Relaxed point defects in NaPrMo2O8 (I-4)

Each is one defect in a periodic cell, named by the atoms that it adds and removes. Nearby atoms may have rearranged, and its site needn't be the most stable one. Unless it was free, the lattice is the bulk crystal's, which may come from another functional.

One O vacancy (Mo10Na5O39Pr5, charge +2), loosely relaxed in r2SCAN:
59
Lattice="-7.9648 -2.6549 5.7764 -7.9648 -2.6549 -5.7764 2.6549 -7.9648 5.7764" pbc="T T T"
O -7.054 -3.739 -4.018
Mo -7.98 -5.082 -3.025
Pr -5.09 -2.626 -2.742
O -6.998 -6.258 -2.185
O -8.837 -4.039 -1.92
O -9.874 -6.602 -0.978
O -4.564 -6.597 -0.982
O -11.423 -4.086 -1.005
O -6.014 -4.01 -0.974
Na -8.087 -7.953 -0.018
Mo -10.64 -5.329 -0.005
Mo -5.347 -5.349 -0.004
Na -2.781 -2.83 0.049
Na -7.923 -2.657 0.049
Mo -0.286 -0.148 0.199
O -1.737 -0.912 0.733
O -6.635 -6.144 0.922
O -11.883 -6.06 1.045
O -9.387 -4.55 0.966
O -4.096 -4.685 1.066
O -6.078 -9.327 1.848
O -9.322 -7.195 1.945
O -1.263 -3.349 1.946
O -11.938 -8.715 1.974
O -3.925 -7.399 1.951
O -6.613 -3.473 2.019
O -4.073 -1.916 2.008
Pr -8.084 -10.65 2.93
Mo -5.183 -8.137 2.918
Mo -10.607 -7.979 2.886
Pr -7.981 -5.321 2.852
Pr -2.635 -5.313 2.909
Mo -5.341 -2.684 2.978
O -6.131 -6.844 3.656
O -9.863 -3.901 3.669
O -9.842 -9.263 3.839
O -0.705 -6.645 3.803
O -11.436 -12.02 3.921
O -11.345 -6.709 3.889
O -4.566 -3.983 3.913
O -4.327 -9.246 3.987
O -7.163 -9.196 4.71
O -8.68 -6.703 4.774
O -3.381 -6.72 4.768
O -1.781 -9.21 4.873
O -7.408 -3.888 4.907
O 1.959 -6.743 4.975
Na -10.501 -10.447 5.729
Na -5.171 -5.365 5.742
Mo -2.638 -7.965 5.802
Mo -7.875 -7.928 5.753
O -6.633 -7.082 6.709
O -9.128 -8.653 6.793
O -3.886 -8.705 6.815
O -1.439 -7.151 6.829
O -6.653 -9.752 7.644
O -9.309 -11.346 7.665
Mo -7.964 -10.561 8.543
Pr -5.286 -7.973 8.664

One Pr vacancy (Mo10Na5O40Pr4, charge -3), loosely relaxed in r2SCAN:
59
Lattice="-7.9648 -2.6549 5.7764 -7.9648 -2.6549 -5.7764 2.6549 -7.9648 5.7764" pbc="T T T"
O -6.635 -4.514 -3.806
Mo -7.968 -5.276 -2.872
Pr -5.309 -2.658 -2.884
O -8.755 -3.963 -1.951
O -7.271 -6.386 -1.761
O -9.902 -6.595 -0.978
O -11.333 -4.023 -0.983
O -4.51 -6.385 -0.912
O -6.069 -3.918 -0.929
Na -7.841 -7.975 -0.078
Mo -10.618 -5.308 -0.001
Mo -5.332 -5.221 0.047
Na -2.655 -2.651 -0.003
O -4.058 -9.848 1.044
O -6.56 -6.071 1.041
O -11.906 -6.021 0.978
O -9.333 -4.59 0.979
O -4.083 -4.444 1.074
O -1.22 -0.861 1.077
O -11.696 -8.655 1.752
O -6.57 -8.77 1.939
O -9.274 -7.168 1.945
O -4.048 -7.151 1.938
O -1.303 -3.474 2.008
O -6.636 -3.442 1.979
O -4.012 -1.825 2.015
Pr -7.968 -10.616 2.883
Mo -10.587 -7.957 2.865
Mo -5.308 -7.961 2.886
Pr -7.963 -5.302 2.891
Pr -2.649 -5.306 2.881
Mo -5.305 -2.682 2.915
O -9.824 -9.29 3.799
O -4.498 -9.221 3.835
O -11.441 -6.661 3.763
O -6.117 -6.702 3.836
O -0.792 -6.635 3.8
O -9.795 -3.956 3.763
O -4.514 -3.997 3.829
O -11.316 -12.195 4.029
O -7.196 -9.216 4.736
O -1.79 -9.186 4.698
O -8.826 -6.741 4.696
O -3.419 -6.709 4.731
O -7.202 -4.042 4.849
O 1.854 -6.887 4.866
Na -10.743 -10.604 5.703
Mo -8.049 -7.988 5.726
Mo -2.568 -7.935 5.724
Mo -7.937 -2.737 5.825
Na -5.291 -10.483 5.857
Na -5.325 -5.435 5.854
O -3.732 -8.759 6.683
O -9.352 -8.724 6.703
O -6.888 -7.161 6.686
O -1.264 -7.201 6.702
O -6.883 -9.921 7.534
O -9.307 -11.409 7.722
Mo -7.993 -10.622 8.642

One Mo vacancy (Mo9Na5O40Pr5, charge -6), loosely relaxed in r2SCAN:
59
Lattice="-7.9648 -2.6549 5.7764 -7.9648 -2.6549 -5.7764 2.6549 -7.9648 5.7764" pbc="T T T"
O -6.646 -4.26 -3.915
Mo -8.116 -5.031 -3.231
Pr -5.259 -2.487 -2.894
O -7.171 -6.337 -2.326
O -8.787 -4.099 -1.819
O -4.576 -6.469 -1.039
O -5.964 -3.986 -0.973
O -9.709 -6.655 -0.919
O -11.341 -3.939 -0.831
Mo -10.558 -5.346 -0.055
Na -8.035 -8.08 -0.022
Na -2.537 -2.723 0.019
Mo -5.273 -5.244 0.05
O -6.677 -6.03 0.829
O -3.962 -4.4 0.916
O -11.78 -6.041 1.038
O -9.298 -4.656 0.968
O -3.935 -9.239 1.46
O -1.378 -1.381 1.462
O -4.192 -6.79 1.794
O -1.113 -3.83 1.788
O -6.517 -3.477 1.814
O -6.629 -9.012 1.865
O -11.953 -8.656 1.951
O -9.286 -7.27 1.95
O -4.281 -1.859 2.323
Mo -5.157 -8.242 2.549
Pr -8.016 -10.782 2.884
Mo -10.619 -7.963 2.887
Pr -7.799 -5.359 2.891
Pr -2.654 -5.308 2.888
Mo -5.587 -2.806 3.226
O -6.105 -6.935 3.451
O -9.927 -9.296 3.825
O -11.313 -6.631 3.825
O -9.569 -3.973 3.913
O -4.485 -9.17 3.961
O -1.174 -6.847 3.985
O -4.133 -3.768 3.984
O 1.275 -6.587 4.316
O -6.582 -4.03 4.313
O -8.698 -6.803 4.735
O -7.313 -9.285 4.807
O -1.934 -9.332 4.947
O -3.563 -6.615 4.86
Mo -2.717 -7.925 5.725
Na -5.312 -10.617 5.776
Na -10.738 -10.548 5.797
Mo -8.003 -8.024 5.828
Na -5.239 -5.19 5.755
O -6.595 -7.244 6.606
O -9.312 -8.873 6.693
O -3.977 -8.616 6.747
O -1.495 -7.228 6.816
O -6.755 -9.796 7.596
O -8.993 -11.412 8.103
Pr -5.474 -7.911 8.668
Mo -7.686 -10.467 9.007
O -3.701 -9.299 9.687

One Mo vacancy (Mo9Na5O40Pr5, charge -5, atomic moments summing to 0.9 μB), loosely relaxed in r2SCAN:
59
Lattice="-7.9648 -2.6549 5.7764 -7.9648 -2.6549 -5.7764 2.6549 -7.9648 5.7764" pbc="T T T"
O -6.665 -4.211 -3.913
Mo -8.116 -4.998 -3.214
Pr -5.237 -2.495 -2.877
O -7.174 -6.322 -2.346
O -8.782 -4.064 -1.816
O -4.574 -6.475 -1.05
O -5.968 -3.985 -0.984
O -9.73 -6.635 -0.933
O -11.352 -3.949 -0.822
Na -8.035 -8.058 0.003
Mo -10.56 -5.34 -0.033
Mo -5.279 -5.248 0.029
Na -2.56 -2.724 -0.004
O -6.667 -6.041 0.821
O -3.983 -4.422 0.931
O -11.786 -6.043 1.048
O -9.297 -4.652 0.98
O -3.908 -9.217 1.456
O -1.406 -1.402 1.457
O -4.172 -6.829 1.814
O -1.132 -3.793 1.808
O -6.551 -3.472 1.812
O -6.609 -9.061 1.867
O -11.95 -8.656 1.947
O -9.288 -7.27 1.947
O -4.296 -1.862 2.343
Mo -5.159 -8.274 2.566
Pr -8.038 -10.776 2.901
Mo -10.619 -7.963 2.888
Pr -7.806 -5.38 2.875
Pr -2.655 -5.306 2.888
Mo -5.619 -2.805 3.211
O -6.101 -6.95 3.43
O -9.927 -9.294 3.828
O -11.312 -6.632 3.828
O -9.521 -3.953 3.911
O -4.491 -9.206 3.963
O -1.135 -6.827 3.964
O -4.17 -3.786 3.965
O 1.252 -6.559 4.319
O -6.562 -4.057 4.317
O -8.7 -6.796 4.726
O -7.309 -9.286 4.795
O -3.54 -6.636 4.844
O -1.922 -9.322 4.954
Mo -2.714 -7.932 5.746
Na -5.311 -10.617 5.776
Na -10.716 -10.547 5.774
Mo -7.997 -8.021 5.808
Na -5.238 -5.212 5.777
O -6.605 -7.232 6.598
O -9.292 -8.851 6.708
O -3.978 -8.62 6.758
O -1.488 -7.227 6.826
O -6.72 -9.802 7.591
O -8.978 -11.408 8.122
Pr -5.467 -7.89 8.652
Mo -7.654 -10.468 8.988
O -3.751 -9.319 9.685

One interstitial O atom (Mo10Na5O41Pr5, charge -2), loosely relaxed in r2SCAN:
61
Lattice="-7.9648 -2.6549 5.7764 -7.9648 -2.6549 -5.7764 2.6549 -7.9648 5.7764" pbc="T T T"
Mo -7.854 -5.345 -2.828
Pr -5.289 -2.636 -2.843
O -8.765 -4.073 -1.984
O -7.095 -6.547 -1.782
O -9.871 -6.551 -0.982
O -6.064 -4.066 -1.013
O -11.406 -4.076 -0.917
Na -7.925 -8.066 -0.056
Mo -5.291 -5.397 -0.111
Na -2.565 -2.699 0.044
Mo -10.577 -5.305 0.053
O -3.994 -4.686 0.832
O -6.49 -6.057 1.021
O -9.277 -4.536 0.986
O -1.233 -0.751 0.976
O -4.076 -9.899 1.083
O -11.796 -6.086 1.083
O -11.771 -8.828 1.827
O -6.604 -8.756 1.871
O -3.995 -7.196 1.947
O -9.277 -7.089 1.946
O -1.056 -3.566 1.947
O -14.52 -7.213 2.014
O -6.496 -3.313 2.021
O -3.496 -2.457 2.295
Pr -8.129 -10.738 2.78
Mo -5.308 -8.027 2.821
Mo -10.575 -7.943 2.815
Pr -7.867 -5.292 2.912
Pr -2.692 -5.208 2.878
Mo -5.188 -2.64 3.031
O -4.555 -9.34 3.726
O -0.726 -6.628 3.738
O -9.81 -9.158 3.823
O -6.082 -6.779 3.829
O -11.44 -6.747 3.801
O -9.831 -3.965 3.83
O -4.653 -4.136 3.906
O -11.449 -12.349 4.288
O -12.488 -9.336 4.7
O 1.904 -6.821 4.702
O -7.262 -9.277 4.753
O -8.681 -6.699 4.786
O -3.237 -6.703 4.799
O -7.257 -4.121 4.923
O -1.952 -9.265 4.957
Na -5.343 -10.606 5.665
Na -10.604 -10.64 5.848
Mo -7.949 -7.997 5.774
Na -5.294 -5.483 5.783
Mo -7.908 -2.701 5.759
Mo -2.7 -7.979 5.936
O -4.349 -8.622 6.324
O -9.232 -8.754 6.749
O -1.246 -7.111 6.673
O -6.682 -7.306 6.795
O -9.213 -11.427 7.744
O -6.625 -9.903 7.682
O -2.611 -8.705 7.996
Pr -4.97 -8.221 8.572
Mo -7.917 -10.611 8.659

One interstitial Pr atom (Mo10Na5O40Pr6, charge +3), loosely relaxed in r2SCAN:
61
Lattice="-7.9648 -2.6549 5.7764 -7.9648 -2.6549 -5.7764 2.6549 -7.9648 5.7764" pbc="T T T"
O -6.747 -4.539 -3.762
Mo -7.994 -5.365 -2.809
Pr -5.547 -2.658 -2.821
O -7.168 -6.596 -1.86
O -8.788 -4.087 -1.884
O -9.839 -6.635 -1.046
O -4.504 -6.508 -1.015
O -11.395 -4.012 -1.048
O -6.135 -4.059 -0.908
Mo -10.628 -5.328 -0.141
Mo -5.298 -5.304 0.019
Mo -0.015 -0.017 0.021
Na -8.007 -7.929 0.073
Na -8.022 -2.675 0.095
Pr -2.66 -2.657 0.119
O -11.888 -5.982 0.935
O -9.372 -4.679 0.943
O -4.13 -9.845 1.044
O -6.488 -6.099 1.045
O -4.013 -4.527 1.024
O -1.307 -0.79 1.02
O -11.889 -8.779 2.043
O -6.598 -8.711 2.012
O -4.032 -7.227 2.013
O -1.327 -3.497 1.982
O -6.533 -3.448 2.022
O -3.996 -1.823 1.981
O -9.441 -7.218 2.231
Na -10.634 -5.333 2.597
Pr -7.943 -10.541 2.971
Mo -5.315 -7.97 2.975
Pr -2.686 -5.401 2.972
Pr -7.752 -5.322 2.95
Mo -5.288 -2.618 2.969
Mo -10.69 -8.091 3.123
O -11.423 -12.009 3.92
O -4.566 -9.278 3.926
O -6.07 -6.662 3.925
O -4.479 -3.884 3.9
O -9.844 -9.352 4.007
O -11.522 -6.693 4.001
O -0.79 -6.62 3.987
O -9.748 -3.945 3.978
O -7.197 -9.16 4.85
O -3.438 -6.784 4.849
O 1.85 -6.772 4.772
O -1.866 -9.297 4.895
O -8.776 -6.654 4.906
O -7.16 -3.924 4.863
Na -10.573 -10.697 5.874
Mo -7.968 -7.958 5.881
Mo -2.664 -7.988 5.875
Na -5.274 -5.297 5.881
O -1.421 -7.199 6.847
O -9.195 -8.756 6.867
O -3.899 -8.744 6.881
O -6.728 -7.203 6.88
O -6.7 -9.835 7.807
O -9.17 -11.405 7.964
Pr -5.316 -7.978 8.73
Mo -7.922 -10.529 8.858

One interstitial Pr atom (Mo10Na5O40Pr6, charge +2, atomic moments summing to 0.9 μB), relaxed in r2SCAN:
61
Lattice="-7.9648 -2.6549 5.7764 -7.9648 -2.6549 -5.7764 2.6549 -7.9648 5.7764" pbc="T T T"
O -6.753 -4.532 -3.754
Mo -8 -5.364 -2.81
Pr -5.524 -2.654 -2.818
O -7.167 -6.596 -1.862
O -8.808 -4.086 -1.891
O -9.831 -6.634 -1.054
O -11.411 -4.008 -1.053
O -4.501 -6.505 -1.013
O -6.147 -4.051 -0.903
Mo -10.627 -5.325 -0.154
Mo -5.299 -5.299 0.019
Mo -0.019 -0.023 0.021
Na -8.018 -7.928 0.08
Na -8.018 -2.68 0.099
Pr -2.661 -2.66 0.094
O -11.885 -5.986 0.919
O -9.37 -4.668 0.925
O -6.488 -6.101 1.049
O -4.004 -4.527 1.02
O -1.315 -0.796 1.018
O -4.134 -9.847 1.05
O -11.916 -8.783 2.042
O -6.603 -8.72 2.011
O -4.027 -7.227 2.013
O -6.529 -3.456 2.027
O -1.333 -3.5 1.98
O -3.987 -1.826 1.981
O -9.417 -7.183 2.25
Na -10.63 -5.326 2.575
Pr -7.956 -10.537 2.97
Mo -5.317 -7.972 2.968
Pr -2.677 -5.408 2.97
Pr -7.77 -5.327 2.953
Mo -5.283 -2.62 2.967
Mo -10.691 -8.095 3.117
O -11.424 -12.008 3.914
O -4.564 -9.278 3.921
O -6.072 -6.665 3.918
O -4.469 -3.891 3.892
O -9.818 -9.352 4.005
O -11.53 -6.669 3.982
O -0.817 -6.608 3.99
O -9.73 -3.969 3.968
O 1.844 -6.776 4.775
O -1.876 -9.292 4.919
O -7.175 -9.168 4.85
O -3.457 -6.777 4.851
O -8.761 -6.658 4.925
O -7.147 -3.929 4.868
Na -10.565 -10.694 5.875
Mo -7.961 -7.975 5.884
Mo -2.669 -7.974 5.881
Na -5.274 -5.3 5.88
O -9.193 -8.772 6.868
O -3.897 -8.751 6.885
O -6.732 -7.196 6.885
O -1.429 -7.182 6.857
O -6.672 -9.826 7.814
O -9.193 -11.435 8.003
Pr -5.316 -7.977 8.726
Mo -7.916 -10.519 8.866

One interstitial Mo atom (Mo11Na5O40Pr5, charge +6), loosely relaxed in r2SCAN:
61
Lattice="-7.9648 -2.6549 5.7764 -7.9648 -2.6549 -5.7764 2.6549 -7.9648 5.7764" pbc="T T T"
Mo -7.836 -5.036 -3.133
Pr -5.321 -2.612 -2.777
O -7.45 -6.35 -2.058
O -8.215 -3.721 -2.073
O -10.735 -4.647 -1.405
O -4.599 -6.478 -0.917
O -6.102 -9.167 -0.736
O -5.504 -3.949 -0.579
Na -2.638 -2.73 -0.303
Na -7.931 -8.078 -0.008
Mo -10.463 -5.643 0.156
Mo -5.184 -5.401 0.304
O -12.02 -5.798 0.806
O -6.739 -5.989 0.856
O -3.94 -9.8 0.996
O -9.64 -4.421 1.086
O -0.928 -0.825 1.078
O -9.405 -9.85 1.197
O -9.601 -7.074 1.255
O -3.748 -4.627 1.6
O -4.436 -7.125 1.719
O -11.955 -8.967 1.895
O -14.284 -7.209 1.9
O -6.861 -3.507 1.882
O -6.805 -8.73 1.97
O -1.606 -3.047 1.995
O -4.181 -1.933 2.247
Mo -10.592 -8.098 2.568
Pr -7.868 -10.594 2.937
Mo -5.524 -7.961 2.898
Pr -2.509 -6.507 2.933
Pr -8.028 -5.382 2.866
Mo -3.167 -3.419 2.886
Mo -5.954 -2.493 2.976
O -11.292 -6.758 3.423
O -9.729 -9.119 3.708
O -4.461 -9.074 3.755
O -6.176 -6.619 3.848
O -9.772 -4.048 3.831
O -4.818 -3.704 3.838
O -0.405 -6.804 3.881
O -11.728 -11.735 3.954
O -2.369 -4.368 4.267
O -7.168 -3.55 4.423
O -7.116 -9.142 4.724
O -8.811 -6.693 4.715
O -1.902 -9.219 5.019
O -3.501 -6.916 5.065
Na -10.734 -10.584 5.683
Mo -8.035 -7.939 5.696
Na -5.344 -5.416 5.705
Mo -13.175 -13.121 5.768
Na -5.339 -10.51 5.783
Mo -2.7 -8.095 6.091
O -9.274 -8.746 6.655
O -6.986 -7.052 6.823
O -3.833 -9.015 7.187
O -6.546 -9.843 7.697
O -9.401 -11.219 7.915
Mo -7.773 -10.734 8.6
Pr -5.628 -7.797 8.735

One interstitial Mo atom (Mo11Na5O40Pr5, charge +5, atomic moments summing to 0.9 μB), loosely relaxed in r2SCAN:
61
Lattice="-7.9648 -2.6549 5.7764 -7.9648 -2.6549 -5.7764 2.6549 -7.9648 5.7764" pbc="T T T"
Mo -7.815 -5.127 -3.139
Pr -5.318 -2.574 -2.78
O -8.354 -3.85 -2.108
O -7.358 -6.387 -2.027
O -10.856 -4.579 -1.399
O -4.516 -6.453 -0.889
O -6.101 -9.25 -0.805
O -5.65 -3.942 -0.686
Na -2.629 -2.733 -0.298
Na -7.882 -8.031 0.004
Mo -10.458 -5.661 0.149
Mo -5.13 -5.293 0.268
O -11.997 -5.809 0.866
O -3.984 -9.86 0.995
O -6.592 -5.972 0.983
O -9.521 -4.448 0.978
O -0.992 -0.906 1.05
O -9.429 -9.851 1.152
O -9.568 -7.044 1.363
O -3.806 -4.574 1.466
O -4.308 -7.254 1.821
O -11.972 -8.877 1.869
O -14.298 -7.188 1.917
O -6.959 -3.419 1.903
O -6.745 -8.748 1.958
O -1.553 -3.257 1.968
O -4.257 -1.918 2.139
Mo -10.616 -8.044 2.606
Pr -7.903 -10.553 2.899
Mo -5.47 -8.013 2.943
Pr -2.511 -6.248 2.897
Pr -8 -5.386 2.855
Mo -3.095 -3.261 2.933
Mo -5.902 -2.521 2.944
O -11.314 -6.724 3.5
O -9.749 -9.118 3.69
O -4.546 -9.23 3.83
O -9.78 -4.038 3.793
O -4.801 -3.778 3.758
O -11.673 -11.785 3.946
O -6.164 -6.674 3.878
O -0.485 -6.761 3.959
O -2.279 -4.289 4.441
O -7.138 -3.635 4.484
O -7.146 -9.162 4.735
O -8.791 -6.692 4.708
O -1.894 -9.275 5.018
O -3.506 -6.955 4.955
Mo -8.009 -7.922 5.701
Na -5.328 -5.384 5.681
Mo -13.204 -13.2 5.763
Na -10.785 -10.601 5.752
Na -5.387 -10.54 5.773
Mo -2.708 -8.101 6.029
O -9.265 -8.728 6.62
O -6.969 -7.025 6.851
O -3.894 -8.931 7.123
O -6.65 -9.783 7.697
O -9.417 -11.149 7.926
Mo -7.83 -10.669 8.663
Pr -5.536 -7.805 8.734

O in place of one Na atom (Mo10Na4O41Pr5, charge +1), loosely relaxed in r2SCAN:
60
Lattice="-7.9648 -2.6549 5.7764 -7.9648 -2.6549 -5.7764 2.6549 -7.9648 5.7764" pbc="T T T"
O -6.664 -4.452 -3.843
Mo -7.931 -5.323 -2.949
Pr -5.397 -2.538 -2.914
O -8.747 -4.097 -2.013
O -7.024 -6.45 -1.893
O -9.98 -6.594 -0.985
O -11.352 -4.007 -0.982
O -6.122 -3.726 -0.67
Na -7.931 -7.988 -0.078
Mo -5.15 -5.384 -0.136
Mo -10.692 -5.309 0.025
Na -2.565 -2.569 0.014
O -7.133 -3.242 0.26
O -4.053 -9.822 0.914
O -6.424 -6.002 0.874
O -3.95 -4.679 0.908
O -12.018 -6.041 0.958
O -1.217 -0.722 1.006
O -9.445 -4.664 1.082
O -6.682 -3.482 1.613
O -11.895 -8.872 1.891
O -6.624 -8.619 1.927
O -1.234 -3.543 1.92
O -3.833 -1.773 1.934
O -4.016 -7.174 1.996
O -9.594 -7.132 2.136
Mo -5.298 -2.464 2.601
Pr -7.845 -10.536 2.947
Mo -5.338 -7.901 2.923
Pr -8.032 -5.355 2.905
Pr -2.66 -5.331 2.915
Mo -10.8 -8.06 3.002
O -4.696 -3.863 3.457
O -9.889 -9.322 3.818
O -4.595 -9.226 3.812
O -0.822 -6.68 3.843
O -6.117 -6.58 3.84
O -9.85 -3.962 3.847
O -11.928 -6.949 3.969
O -7.291 -9.027 4.742
O 1.88 -6.712 4.728
O -7.238 -3.917 4.715
O -12.428 -9.414 4.759
O -1.856 -9.165 4.77
O -8.872 -6.655 4.821
O -3.452 -6.743 4.861
Na -10.563 -10.671 5.791
Mo -8.049 -7.884 5.827
Mo -2.564 -7.933 5.822
Na -5.376 -5.278 5.785
O -1.267 -7.149 6.72
O -9.259 -8.758 6.777
O -6.748 -7.148 6.818
O -3.611 -8.844 6.988
O -9.27 -11.416 7.726
O -6.744 -9.85 7.739
Pr -5.364 -8.043 8.586
Mo -7.995 -10.637 8.689
O -3.417 -9.399 9.548
Mo -5.305 -10.613 11.502

O in place of one Na atom (Mo10Na4O41Pr5, charge -1), loosely relaxed in r2SCAN:
60
Lattice="-7.9648 -2.6549 5.7764 -7.9648 -2.6549 -5.7764 2.6549 -7.9648 5.7764" pbc="T T T"
Mo -7.798 -5.676 -3.155
Pr -5.539 -2.663 -2.755
O -8.665 -4.315 -2.203
O -8.144 -2.963 -2.184
O -7.128 -6.8 -1.971
O -6.009 -4.271 -1
O -11.321 -4.03 -0.959
O -4.52 -6.671 -0.945
O -9.854 -6.569 -0.931
Na -8.013 -7.972 0.047
Na -2.75 -2.641 -0.002
Mo -0.026 -0.016 0.008
Mo -5.257 -5.412 0.077
Mo -10.671 -5.335 0.062
O -4.115 -9.861 1.036
O -11.983 -6.041 1.03
O -4.045 -4.504 1.02
O -1.3 -0.786 0.956
O -6.587 -6.111 1.06
O -9.482 -4.562 1.1
O -4.11 -7.013 1.825
O -14.588 -7.251 1.877
O -1.317 -3.64 1.854
O -11.926 -8.772 1.998
O -6.647 -8.702 1.971
O -9.39 -7.149 1.957
O -6.517 -3.452 2.037
O -3.956 -1.873 2.014
Mo -5.376 -7.792 2.824
Mo -10.647 -7.956 2.922
Pr -2.708 -5.324 2.944
Pr -8.014 -5.245 2.88
Mo -5.246 -2.649 2.948
Pr -7.839 -10.61 2.96
O -9.808 -9.215 3.849
O -4.424 -8.862 3.815
O -6.115 -6.526 3.824
O -11.367 -12.003 3.905
O -11.441 -6.682 3.856
O -0.894 -6.717 3.91
O -9.845 -3.915 3.871
O -4.46 -3.914 3.924
O -1.909 -9.227 4.809
O -7.257 -9.023 4.82
O 1.883 -6.719 4.786
O -8.781 -6.646 4.825
O -7.204 -3.916 4.796
O -3.401 -6.596 4.907
Na -10.613 -10.645 5.8
Mo -8.088 -7.91 5.85
Mo -2.615 -7.922 5.802
Na -5.251 -5.262 5.786
O -9.35 -8.782 6.728
O -3.803 -8.686 6.848
O -1.33 -7.225 6.802
O -6.859 -7.081 6.953
O -9.354 -11.418 7.794
O -6.852 -9.757 7.776
Mo -8.058 -10.637 8.716
Pr -5.237 -8.084 8.673

O in place of one Na atom (Mo10Na4O41Pr5, charge -3), loosely relaxed in r2SCAN:
60
Lattice="-7.9648 -2.6549 5.7764 -7.9648 -2.6549 -5.7764 2.6549 -7.9648 5.7764" pbc="T T T"
Mo -7.965 -2.659 -5.766
Mo -7.931 -5.417 -2.96
Pr -5.422 -2.729 -2.88
O -7.184 -6.706 -2.031
O -8.744 -4.153 -2.037
O -6.021 -4.187 -1.084
O -11.431 -4.081 -1.125
O -9.748 -6.628 -0.991
Mo -10.722 -5.418 -0.114
Mo -5.208 -5.395 -0.08
Na -2.617 -2.728 -0.091
Na -7.949 -7.889 0.005
O -3.834 -4.644 0.762
O -9.613 -4.574 0.909
O -4.071 -9.834 0.999
O -11.969 -6.085 0.969
O -6.511 -6.06 0.951
O -1.238 -0.794 1.004
O -11.85 -8.791 1.839
O -9.381 -7.134 1.844
O -6.603 -8.72 1.869
O -14.636 -7.22 1.877
O -4.055 -7.082 1.855
O -1.255 -3.539 1.859
O -5.806 -3.626 2.019
O -3.703 -1.86 1.973
Pr -7.912 -4.803 2.649
Mo -10.617 -7.964 2.783
Mo -5.348 -7.861 2.809
Pr -2.65 -5.315 2.841
Pr -7.862 -10.549 2.89
Mo -4.925 -2.573 3.048
O -9.786 -9.217 3.747
O -4.529 -9.121 3.732
O -11.451 -6.706 3.737
O -6.098 -6.578 3.743
O -11.293 -11.961 3.782
O -9.946 -3.976 3.803
O -1.112 -6.735 4.112
O -4.207 -3.89 4.082
O -12.543 -9.354 4.699
O -1.847 -9.191 4.658
O -7.245 -9.099 4.683
O -8.699 -6.58 4.693
O 1.843 -6.729 4.833
O -3.538 -6.642 4.79
O -7.152 -3.897 4.83
Na -10.654 -10.556 5.683
Mo -8.059 -7.887 5.683
Mo -2.562 -7.85 5.666
Na -5.329 -5.376 5.78
O -9.422 -8.642 6.536
O -3.676 -8.699 6.68
O -6.759 -7.23 6.72
O -1.322 -7.186 6.761
O -9.573 -11.42 7.768
O -7.477 -9.646 7.842
O -5.316 -10.618 8.113
Pr -5.371 -8.481 8.429
Mo -8.358 -10.713 8.856

O in place of one Na atom (Mo10Na4O41Pr5, charge +2, atomic moments summing to 0.9 μB), loosely relaxed in r2SCAN:
60
Lattice="-7.9648 -2.6549 5.7764 -7.9648 -2.6549 -5.7764 2.6549 -7.9648 5.7764" pbc="T T T"
Mo -7.864 -5.278 -2.979
Pr -5.399 -2.5 -2.988
O -8.668 -4.055 -2.043
O -6.783 -6.24 -1.877
O -9.927 -6.607 -0.992
O -11.289 -4.027 -1.006
O -6.308 -3.635 -0.575
Mo -5.169 -5.504 -0.197
Na -7.932 -8.009 -0.066
Mo -10.639 -5.32 0.018
Na -2.54 -2.517 0.059
O -7.143 -3.131 0.341
O -6.473 -6.017 0.84
O -4.044 -4.682 0.848
O -4.067 -9.778 0.887
O -11.992 -6.033 0.932
O -1.239 -0.693 0.992
O -9.374 -4.666 1.052
O -6.742 -3.514 1.64
O -14.664 -7.035 1.814
O -11.867 -8.945 1.854
O -6.655 -8.572 1.955
O -4.027 -7.169 2.022
O -1.191 -3.547 1.978
O -3.798 -1.796 1.972
O -9.674 -7.102 2.159
Mo -5.269 -2.465 2.623
Pr -8.054 -5.4 2.94
Pr -2.661 -5.333 2.903
Pr -7.819 -10.509 2.957
Mo -10.853 -8.08 2.997
Mo -5.348 -7.892 2.953
O -4.709 -3.89 3.454
O -9.902 -9.301 3.817
O -4.62 -9.246 3.815
O -0.814 -6.684 3.823
O -9.866 -3.97 3.832
O -12.137 -7.066 3.926
O -6.114 -6.569 3.875
O 1.867 -6.718 4.702
O -7.248 -3.894 4.684
O -1.893 -9.211 4.771
O -7.296 -9.007 4.771
O -3.44 -6.769 4.85
O -12.386 -9.572 4.874
O -8.893 -6.647 4.858
Na -10.5 -10.7 5.796
Mo -2.572 -7.958 5.82
Na -5.357 -5.26 5.754
Mo -8.055 -7.869 5.858
O -1.272 -7.188 6.718
O -9.271 -8.751 6.787
O -6.765 -7.13 6.875
O -3.613 -8.908 6.985
O -9.243 -11.423 7.7
O -6.72 -9.859 7.711
Pr -5.358 -8.071 8.575
Mo -7.978 -10.633 8.669
O -3.356 -9.394 9.564
Mo -5.312 -10.606 11.491
